Relaxed structures: R-3m RbLuSe2(10-14) on F-43m InP(110)

2 cells of RbLuSe2(10-14) on 3 of InP(110), with [1-210] along [1-10]; the film is strained by +1.2% and −4.1% in the plane and +1.0% along its normal. The learned potential PET-MAD placed the film on the substrate, for up to three pairs of terminations. DFT then relaxed up to 6 Å on each side of the interface, with the rest of the substrate held and the rest of the film rigid, and the same atoms of each slab alone.

The strained slab of R-3m RbLuSe2(10-14) alone (12 Lu, 12 Rb and 24 Se atoms), relaxed in r2SCAN+rVV10:
48
Lattice="4.162 0 0 0 17.658 0 0 0 30.24" pbc="T T F"
Rb 2.081 1.802 7.065
Se 4.161 7.984 7.144
Rb 2.082 10.631 7.077
Se 4.161 16.813 7.139
Se 4.161 4.359 7.695
Lu 2.08 6.273 7.708
Se 0 13.19 7.695
Lu 2.08 15.102 7.706
Se 2.08 6.289 10.378
Se 2.08 15.119 10.377
Rb 0 0.04 10.457
Lu 4.161 4.379 10.519
Rb 4.16 8.866 10.466
Lu 4.161 13.209 10.519
Se 2.08 2.547 10.755
Se 2.08 11.376 10.754
Se 0.001 4.584 13.322
Se 0.001 13.413 13.322
Lu 2.08 2.686 13.586
Rb 2.08 7.101 13.589
Lu 2.08 11.515 13.586
Rb 2.08 15.93 13.589
Se 4.159 0.79 13.853
Se 4.159 9.619 13.853
Se 2.082 2.824 16.402
Se 2.082 11.653 16.402
Lu 4.161 0.926 16.666
Rb 4.162 5.341 16.669
Lu 4.161 9.755 16.666
Rb 4.162 14.17 16.669
Se 2.078 7.859 16.933
Se 2.078 16.688 16.933
Se 4.161 1.082 19.507
Se 4.161 9.912 19.507
Rb 2.081 3.577 19.821
Lu 2.077 8.064 19.752
Rb 2.081 12.406 19.821
Lu 2.077 16.893 19.752
Se 4.158 6.138 19.88
Se 4.158 14.967 19.88
Lu 4.156 6.134 22.567
Se 2.08 8.075 22.573
Lu 4.156 14.963 22.567
Se 2.08 16.904 22.573
Se 2.075 4.424 23.128
Se 2.075 13.253 23.128
Rb 0.001 1.792 23.181
Rb 0.001 10.62 23.181
